Relaxed structures: Fddd Sc2Te3(001) on F-43m GaAs(110)

1 cell of Sc2Te3(001) on 2 of GaAs(110), with [1-10] along [1-1-2]; the film is strained by −3.3% and −3.3% in the plane and +1.9% along its normal. The learned potential PET-MAD placed the film on the substrate, for up to three pairs of terminations. DFT then relaxed up to 6 Å on each side of the interface, with the rest of the substrate held and the rest of the film rigid, and the same atoms of each slab alone.

The interface (24 As, 24 Ga, 16 Sc and 24 Te atoms), relaxed in r2SCAN+rVV10:
88
Lattice="3.9949 5.6497 0 -3.9949 5.6497 0 0 0 60.48" pbc="T T F"
As -0.008 1.229 6.524
As -0.008 6.878 6.524
Ga -2.005 8.071 7.193
Ga 1.99 8.071 7.193
Ga -0.001 0.015 8.677
Ga -0.001 5.665 8.677
As -2 4.246 8.777
As 1.995 4.246 8.777
As -0.001 1.387 10.743
As -0.001 7.037 10.743
Ga -1.998 8.46 10.774
Ga 1.997 8.46 10.774
Ga 0 0 12.756
As -1.998 4.237 12.756
As 1.997 4.237 12.756
Ga 0 5.65 12.756
As 0 1.412 14.754
Ga -1.997 2.825 14.754
Ga 1.997 2.825 14.754
As 0 7.062 14.754
Ga 0 0 16.751
As -1.998 4.237 16.751
As 1.997 4.237 16.751
Ga 0 5.65 16.751
As 0 1.412 18.749
Ga -1.997 2.825 18.749
Ga 1.997 2.825 18.749
As 0 7.062 18.749
Ga 0 0 20.746
As -1.998 4.237 20.746
As 1.997 4.237 20.746
Ga 0 5.65 20.746
As 0 1.412 22.744
Ga -1.997 2.825 22.744
Ga 1.997 2.825 22.744
As 0 7.062 22.744
Ga 0.001 5.65 24.712
Ga 0 11.274 24.731
As -1.982 4.226 24.754
As 1.983 4.225 24.755
As 0.001 7.17 26.635
As 0 1.342 26.753
Ga -1.933 2.836 26.785
Ga 1.934 2.835 26.785
Ga 0.002 5.579 28.394
Ga 0 11.081 28.65
As -1.934 4.114 28.861
As 1.935 4.113 28.861
Te -0.001 6.978 30.817
Te 0.003 1.206 30.898
Sc 0 4.047 30.902
Sc 1.972 6.8 32.931
Te -2.052 3.982 32.961
Te 2.049 3.994 32.963
Sc -1.974 6.801 32.96
Te -0.012 1.112 35.027
Sc -0.003 3.986 35.02
Te 0.021 6.87 35.05
Te -2.02 3.938 37.134
Te 2.001 4.046 37.135
Sc -2.003 6.815 37.157
Te -0.047 1.163 39.236
Sc -0.01 3.99 39.217
Te 0.038 6.819 39.234
Sc -0.009 9.641 39.258
Te -1.991 3.941 41.34
Te 1.973 4.044 41.34
Sc -2.002 6.818 41.315
Te -0.02 1.217 43.436
Te 0.003 6.767 43.435
Sc -0.004 9.641 43.459
Te -1.959 3.992 45.537
Te 1.949 3.988 45.538
Sc -2.005 6.815 45.521
Sc 1.989 6.813 45.556
Te 0.004 1.219 47.64
Te -0.023 6.761 47.642
Sc -0.006 9.637 47.616
Te -1.998 4.03 49.738
Te 1.983 3.954 49.739
Sc 1.991 6.816 49.673
Te 0.138 1.172 51.68
Te -0.148 6.812 51.683
Sc -0.007 3.993 51.917
Sc -0.009 9.641 51.897
Sc 1.992 6.821 53.441
Te -2.008 3.897 54.009
Te 1.99 4.09 54.007

The strained slab of Fddd Sc2Te3(001) alone (16 Sc and 24 Te atoms), relaxed in r2SCAN+rVV10:
40
Lattice="3.9949 5.6497 0 -3.9949 5.6497 0 0 0 38.4" pbc="T T F"
Te -0.011 1.28 7.568
Te -0.01 6.717 7.568
Sc -0.011 3.999 8.086
Sc -2.008 6.823 9.687
Sc 1.987 6.823 9.66
Te -2.141 3.991 9.872
Te 2.119 4.005 9.873
Te -0.016 1.128 11.834
Te -0.006 6.864 11.833
Sc -0.011 3.996 11.899
Te -2.024 3.941 13.947
Te 1.998 4.048 13.947
Sc -2.007 6.817 13.97
Te -0.05 1.165 16.049
Sc -0.014 3.992 16.029
Te 0.034 6.822 16.046
Sc -0.012 9.643 16.07
Sc -2.005 6.821 18.127
Te -1.995 3.943 18.152
Te 1.969 4.046 18.153
Te -0.024 1.219 20.249
Te 0 6.769 20.247
Sc -0.008 9.643 20.271
Te -1.962 3.994 22.349
Sc -2.009 6.817 22.334
Te 1.946 3.99 22.35
Sc 1.985 6.815 22.368
Sc -0.01 9.64 24.428
Te 0 1.222 24.452
Te -0.026 6.763 24.454
Sc 1.987 6.818 26.486
Te -2.002 4.032 26.55
Te 1.98 3.956 26.552
Te 0.134 1.174 28.492
Te -0.151 6.814 28.495
Sc -0.01 3.996 28.729
Sc -0.012 9.644 28.709
Sc 1.989 6.824 30.254
Te -2.011 3.9 30.821
Te 1.987 4.092 30.819
